Relaxed structures: I4/mcm CsN3(110) on Fd-3m Si(111)

3 cells of CsN3(110) on 8 of Si(111), with [001] along [10-1]; the film is strained by −3.5% and −3.7% in the plane and +3.6% along its normal. The learned potential PET-MAD placed the film on the substrate, for up to three pairs of terminations. DFT then relaxed up to 6 Å on each side of the interface, with the rest of the substrate held and the rest of the film rigid, and the same atoms of each slab alone.

The interface (24 Cs, 8 H, 72 N and 128 Si atoms), relaxed in r2SCAN+rVV10:
232
Lattice="-7.6806 0 0 3.8403 -13.3032 0 0 0 60.48" pbc="T T F"
H -3.829 -13.297 6.922
H 0.012 -13.297 6.922
H -1.909 -9.972 6.922
H 1.932 -9.972 6.922
H -3.829 -6.646 6.922
H 0.012 -6.646 6.922
H -5.749 -3.32 6.922
H -1.909 -3.32 6.922
Si -3.832 -13.299 8.416
Si 0.009 -13.299 8.416
Si -1.912 -9.973 8.416
Si 1.929 -9.973 8.416
Si -3.832 -6.648 8.416
Si 0.009 -6.648 8.416
Si -5.752 -3.322 8.416
Si -1.912 -3.322 8.416
Si -1.913 -12.192 9.172
Si 1.928 -12.192 9.172
Si -3.833 -8.866 9.172
Si 0.008 -8.866 9.172
Si -5.753 -5.54 9.172
Si -1.913 -5.54 9.172
Si -3.833 -2.215 9.172
Si 0.008 -2.215 9.172
Si -1.911 -12.191 11.521
Si 1.929 -12.191 11.521
Si -3.831 -8.865 11.521
Si 0.009 -8.865 11.521
Si -5.751 -5.539 11.521
Si -1.911 -5.539 11.521
Si -3.831 -2.214 11.521
Si 0.009 -2.214 11.521
Si -3.831 -11.083 12.301
Si 0.01 -11.083 12.301
Si -1.911 -7.757 12.301
Si 1.93 -7.757 12.301
Si -3.831 -4.431 12.301
Si 0.01 -4.431 12.301
Si -5.751 -1.106 12.301
Si -1.911 -1.106 12.301
Si -3.84 -11.086 14.648
Si 0 -11.086 14.648
Si -1.92 -7.76 14.648
Si 1.92 -7.76 14.648
Si -3.84 -4.434 14.648
Si 0 -4.434 14.648
Si -5.76 -1.109 14.648
Si -1.92 -1.109 14.648
Si -1.92 -9.977 15.431
Si 1.92 -9.977 15.431
Si -3.84 -6.652 15.431
Si 0 -6.652 15.431
Si -5.76 -3.326 15.431
Si -1.92 -3.326 15.431
Si -3.84 0 15.431
Si 0 0 15.431
Si -1.92 -9.977 17.783
Si 1.92 -9.977 17.783
Si -3.84 -6.652 17.783
Si 0 -6.652 17.783
Si -5.76 -3.326 17.783
Si -1.92 -3.326 17.783
Si -3.84 0 17.783
Si 0 0 17.783
Si -1.92 -12.195 18.567
Si 1.92 -12.195 18.567
Si -3.84 -8.869 18.567
Si 0 -8.869 18.567
Si -5.76 -5.543 18.567
Si -1.92 -5.543 18.567
Si -3.84 -2.217 18.567
Si 0 -2.217 18.567
Si -1.92 -12.195 20.919
Si 1.92 -12.195 20.919
Si -3.84 -8.869 20.919
Si 0 -8.869 20.919
Si -5.76 -5.543 20.919
Si -1.92 -5.543 20.919
Si -3.84 -2.217 20.919
Si 0 -2.217 20.919
Si -3.84 -11.086 21.703
Si 0 -11.086 21.703
Si -1.92 -7.76 21.703
Si 1.92 -7.76 21.703
Si -3.84 -4.434 21.703
Si 0 -4.434 21.703
Si -5.76 -1.109 21.703
Si -1.92 -1.109 21.703
Si -3.84 -11.086 24.054
Si 0 -11.086 24.054
Si -1.92 -7.76 24.054
Si 1.92 -7.76 24.054
Si -3.84 -4.434 24.054
Si 0 -4.434 24.054
Si -5.76 -1.109 24.054
Si -1.92 -1.109 24.054
Si -1.92 -9.977 24.838
Si 1.92 -9.977 24.838
Si -3.84 -6.652 24.838
Si 0 -6.652 24.838
Si -5.76 -3.326 24.838
Si -1.92 -3.326 24.838
Si -3.84 0 24.838
Si 0 0 24.838
Si -3.839 -13.296 27.187
Si 0.025 -13.301 27.205
Si -1.919 -9.965 27.192
Si 1.905 -9.979 27.21
Si 0 -6.659 27.193
Si -3.863 -6.641 27.204
Si -5.759 -3.335 27.196
Si -1.953 -3.311 27.203
Si -1.912 -12.19 27.945
Si -1.919 -5.542 27.95
Si -0.003 -2.22 27.935
Si 1.951 -12.185 28.029
Si -3.844 -8.867 27.967
Si -0.021 -8.856 28.028
Si -5.794 -5.533 28.03
Si -3.879 -2.196 28.039
Si -1.752 -12.209 30.332
Si -1.965 -5.572 30.341
Si -0.064 -2.233 30.316
Si 1.851 -12.346 30.424
Si 0.197 -9.001 30.418
Si -3.914 -8.883 30.367
Si -5.577 -5.694 30.422
Si -3.664 -2.357 30.442
Si -3.833 -11.201 30.59
Si -1.816 -7.883 30.585
Si 0.113 -4.546 30.575
Si -5.663 -1.223 30.579
Si 0.061 -11.146 31.381
Si -3.792 -4.503 31.386
Si -1.873 -1.179 31.413
Si 1.958 -7.811 31.46
Cs 0.123 -1.146 34.902
Cs 0.292 -9.925 34.994
Cs -3.813 -5.701 35.044
N 2.374 -12.039 35.901
N -1.508 -7.605 35.891
N -5.501 -3.237 35.898
N -1.915 -13.202 37.067
N -1.81 -12.03 37.126
N 2.227 -12.013 37.063
N -1.64 -7.579 37.056
N -1.942 -4.349 37.093
N -5.564 -3.183 37.067
N -1.834 -3.178 37.14
N -1.699 -10.859 37.186
N 2.093 -8.757 37.154
N 2.011 -7.583 37.232
N -1.72 -2.006 37.188
N -5.742 -6.41 37.303
N 2.073 -11.984 38.234
N -1.778 -7.55 38.228
N -5.628 -3.129 38.245
Cs -3.715 -0.887 39.439
Cs -3.685 -9.768 39.498
Cs 0.149 -9.765 39.469
Cs -3.729 -5.348 39.48
Cs 0.091 -5.306 39.532
Cs 0.131 -0.905 39.469
N -1.798 -11.982 40.729
N 2.042 -7.548 40.729
N -1.798 -3.113 40.729
N 2.435 -13.103 41.913
N -1.8 -11.982 41.911
N 2.036 -11.989 41.912
N 1.639 -10.875 41.913
N -1.406 -8.668 41.913
N -1.804 -7.555 41.912
N 2.04 -7.548 41.911
N -2.201 -6.441 41.913
N -5.246 -4.234 41.913
N -5.644 -3.12 41.912
N -1.8 -3.114 41.911
N -6.041 -2.007 41.913
N -1.802 -11.986 43.092
N 2.038 -7.552 43.092
N -1.802 -3.117 43.092
Cs -3.718 -9.769 44.183
Cs 0.122 -5.334 44.183
Cs -3.718 -0.9 44.183
Cs 0.121 -9.77 44.401
Cs -3.719 -5.335 44.401
Cs 0.121 -0.901 44.401
N 2.042 -11.982 45.487
N -1.798 -7.548 45.487
N -5.638 -3.113 45.487
N -1.406 -13.103 46.67
N -1.804 -11.989 46.669
N 2.04 -11.982 46.668
N -2.201 -10.875 46.67
N 2.435 -8.668 46.67
N 2.036 -7.555 46.669
N -1.8 -7.548 46.668
N 1.639 -6.441 46.67
N -1.406 -4.234 46.67
N -5.641 -3.114 46.668
N -1.804 -3.12 46.669
N -2.201 -2.007 46.67
N 2.038 -11.986 47.85
N -1.802 -7.552 47.85
N -5.643 -3.117 47.85
Cs 0.16 -9.74 49.042
Cs -3.68 -5.305 49.042
Cs 0.16 -0.871 49.042
Cs -3.737 -9.76 49.155
Cs 0.103 -5.325 49.155
Cs -3.737 -0.891 49.155
N -1.724 -11.911 50.426
N 2.116 -7.476 50.426
N -1.724 -3.042 50.426
N 2.171 -12.87 51.168
N -1.669 -8.436 51.168
N -5.509 -4.002 51.168
N 2.061 -11.735 51.446
N -1.779 -7.3 51.446
N -5.619 -2.866 51.446
N -2.129 -11.685 51.512
N 1.712 -7.251 51.512
N -2.128 -2.817 51.512
N 1.919 -10.601 51.729
N -1.921 -6.167 51.729
N -5.762 -1.732 51.729
N -2.514 -11.468 52.596
N 1.326 -7.034 52.596
N -2.514 -2.599 52.596
Cs -0.04 -13.261 53.337
Cs -3.88 -8.826 53.337
Cs -0.04 -4.392 53.337

The strained slab of I4/mcm CsN3(110) alone (24 Cs and 72 N atoms), relaxed in r2SCAN+rVV10:
96
Lattice="-7.6806 0 0 3.8403 -13.3032 0 0 0 32" pbc="T T F"
Cs 3.817 -13.288 7.05
Cs -0.028 -8.857 7.052
Cs -3.865 -4.417 7.053
N 1.326 -11.506 7.669
N -2.515 -7.068 7.672
N -6.357 -2.636 7.674
N -1.938 -10.633 8.563
N -5.775 -6.195 8.564
N -1.933 -1.762 8.56
N 1.704 -11.723 8.758
N -2.135 -7.287 8.76
N -5.976 -2.853 8.762
N -1.786 -11.761 8.872
N 2.053 -7.324 8.872
N -1.786 -2.89 8.872
N -1.667 -12.894 9.165
N 2.168 -8.458 9.164
N -1.67 -4.022 9.168
N 2.11 -11.955 9.844
N -1.727 -7.52 9.845
N -5.567 -3.085 9.847
Cs 0.106 -0.943 11.15
Cs 0.105 -9.812 11.15
Cs -3.735 -5.378 11.15
Cs -3.687 -9.78 11.255
Cs 0.154 -5.345 11.258
Cs -3.685 -0.911 11.257
N -1.804 -12.025 12.441
N 2.036 -7.591 12.441
N -1.804 -3.157 12.441
N 2.429 -13.146 13.624
N -1.807 -12.026 13.623
N 2.03 -12.032 13.624
N 1.633 -10.919 13.624
N -1.412 -8.712 13.624
N -1.81 -7.598 13.624
N 2.034 -7.591 13.623
N -2.207 -6.484 13.624
N -5.252 -4.277 13.624
N -5.651 -3.163 13.624
N -1.807 -3.157 13.623
N -6.048 -2.05 13.624
N -1.809 -12.029 14.805
N 2.032 -7.595 14.805
N -1.809 -3.161 14.805
Cs -3.724 -9.812 15.895
Cs 0.116 -5.378 15.895
Cs -3.724 -0.943 15.895
Cs 0.115 -9.813 16.113
Cs -3.726 -5.379 16.113
Cs 0.115 -0.944 16.113
N 2.036 -12.025 17.199
N -1.804 -7.591 17.199
N -5.645 -3.157 17.199
N -1.412 -13.146 18.382
N -1.81 -12.032 18.381
N 2.034 -12.026 18.38
N -2.207 -10.919 18.382
N 2.429 -8.712 18.382
N -1.807 -7.591 18.38
N 2.03 -7.598 18.381
N 1.633 -6.484 18.382
N -1.412 -4.277 18.382
N -5.647 -3.157 18.38
N -1.81 -3.163 18.381
N -2.207 -2.05 18.382
N 2.032 -12.029 19.562
N -1.809 -7.595 19.562
N -5.649 -3.161 19.562
Cs 0.154 -9.783 20.754
Cs -3.687 -5.348 20.754
Cs 0.154 -0.914 20.754
Cs -3.744 -9.803 20.867
Cs 0.097 -5.369 20.867
Cs -3.744 -0.934 20.867
N -1.73 -11.954 22.138
N 2.11 -7.52 22.138
N -1.73 -3.085 22.138
N 2.165 -12.914 22.88
N -1.675 -8.479 22.88
N -5.516 -4.045 22.88
N 2.055 -11.778 23.158
N -2.135 -11.729 23.224
N -1.785 -7.343 23.158
N 1.706 -7.294 23.224
N -5.626 -2.909 23.158
N -2.135 -2.86 23.224
N 1.913 -10.644 23.441
N -1.928 -6.21 23.441
N -5.768 -1.776 23.441
N -2.521 -11.511 24.308
N 1.32 -7.077 24.308
N -2.521 -2.643 24.308
Cs -3.886 -8.87 25.049
Cs -0.046 -4.435 25.049
Cs -3.886 -0.001 25.049
